Relaxed structures: Im-3m Na(110) on P4/mmm FeNi(100)

3 cells of Na(110) on 4 of FeNi(100), with [1-1-1] along [001]; the film is strained by −2.4% and −2.5% in the plane and +2.1% along its normal. The learned potential PET-MAD placed the film on the substrate, for up to three pairs of terminations. DFT then relaxed up to 6 Å on each side of the interface, with the rest of the substrate held and the rest of the film rigid, and the same atoms of each slab alone.

The interface (Fe20Na12Ni20), relaxed in r2SCAN+rVV10:
52
Lattice="0 3.5357 0 -9.9918 0 0 0 0 35.84" pbc="T T F"
Fe -8.743 0 6.778
Fe -6.245 0 6.778
Fe -3.747 0 6.778
Fe -1.249 0 6.778
Ni -7.494 1.768 8.026
Ni -4.996 1.768 8.026
Ni -2.498 1.768 8.026
Ni 0 1.768 8.026
Fe -8.743 0 9.275
Fe -6.245 0 9.275
Fe -3.747 0 9.275
Fe -1.249 0 9.275
Ni -7.494 1.768 10.524
Ni -4.996 1.768 10.524
Ni -2.498 1.768 10.524
Ni 0 1.768 10.524
Fe -8.743 0 11.773
Fe -6.245 0 11.773
Fe -3.747 0 11.773
Fe -1.249 0 11.773
Ni -7.496 1.768 13.025
Ni -4.994 1.768 13.025
Ni -2.496 1.768 13.037
Ni -0.002 1.768 13.037
Fe -8.749 0 14.279
Fe -6.245 0 14.265
Fe -3.741 0 14.279
Fe -1.249 0 14.291
Ni -7.5 1.767 15.512
Ni -4.989 1.768 15.512
Ni -2.494 1.768 15.55
Ni -0.004 1.767 15.55
Fe -6.245 3.535 16.83
Fe -3.733 0.001 16.872
Fe -8.756 3.534 16.872
Fe -1.248 3.535 16.897
Ni -7.458 1.763 17.924
Ni -5.031 1.771 17.923
Ni -9.96 1.766 18.013
Ni -2.53 1.768 18.013
Na -4.501 0.021 20.043
Na -7.994 3.509 20.044
Na -1.25 3.529 20.05
Na -9.554 1.412 23.111
Na -2.949 2.058 23.095
Na -6.252 3.494 23.21
Na -4.586 1.154 26.096
Na -7.916 2.332 26.096
Na -1.255 3.511 26.096
Na -9.584 1.155 29.046
Na -2.922 2.334 29.046
Na -6.253 3.513 29.046

The strained slab of Im-3m Na(110) alone (Na12), relaxed in r2SCAN+rVV10:
12
Lattice="0 3.5357 0 -9.9918 0 0 0 0 22.4" pbc="T T F"
Na -4.586 1.161 6.76
Na -7.917 2.34 6.76
Na -1.256 3.518 6.76
Na -9.581 1.161 9.709
Na -2.92 2.34 9.709
Na -6.251 3.518 9.709
Na -4.583 1.154 12.69
Na -7.913 2.333 12.69
Na -1.252 3.511 12.69
Na -9.581 1.156 15.639
Na -2.919 2.335 15.639
Na -6.25 3.513 15.639

The interface (Fe20Na12Ni20), relaxed in r2SCAN+rVV10:
52
Lattice="0 3.5357 0 -9.9918 0 0 0 0 35.84" pbc="T T F"
Ni -7.494 1.768 6.622
Ni -4.996 1.768 6.622
Ni -2.498 1.768 6.622
Ni 0 1.768 6.622
Fe -8.743 0 7.871
Fe -6.245 0 7.871
Fe -3.747 0 7.871
Fe -1.249 0 7.871
Ni -7.494 1.768 9.12
Ni -4.996 1.768 9.12
Ni -2.498 1.768 9.12
Ni 0 1.768 9.12
Fe -8.743 0 10.369
Fe -6.245 0 10.369
Fe -3.747 0 10.369
Fe -1.249 0 10.369
Ni -7.494 1.768 11.618
Ni -4.996 1.768 11.618
Ni -2.498 1.768 11.618
Ni 0 1.768 11.618
Fe -8.746 0 12.842
Fe -6.244 0 12.835
Fe -3.743 0 12.849
Fe -1.25 0 12.856
Ni -7.495 1.768 14.107
Ni -4.992 1.767 14.114
Ni -2.496 1.768 14.132
Ni -0.003 1.768 14.126
Fe -8.746 0 15.348
Fe -6.244 3.535 15.33
Fe -1.25 0.001 15.387
Fe -3.743 3.535 15.367
Ni -7.494 1.767 16.634
Ni -4.995 1.764 16.65
Ni -2.497 1.769 16.684
Ni 0 1.771 16.674
Fe -8.729 0.007 17.718
Fe -6.251 3.526 17.684
Fe -3.76 0 17.751
Fe -1.242 0.003 17.787
Na -6.035 1.714 20.043
Na -9.415 1.811 20.047
Na -2.699 1.773 20.017
Na -1.077 0.694 23.144
Na -7.693 3.48 23.096
Na -4.355 2.463 23.198
Na -6.004 0.99 26.112
Na -9.335 2.168 26.112
Na -2.673 3.347 26.112
Na -1.01 0.992 29.062
Na -4.34 2.17 29.062
Na -7.671 3.349 29.062
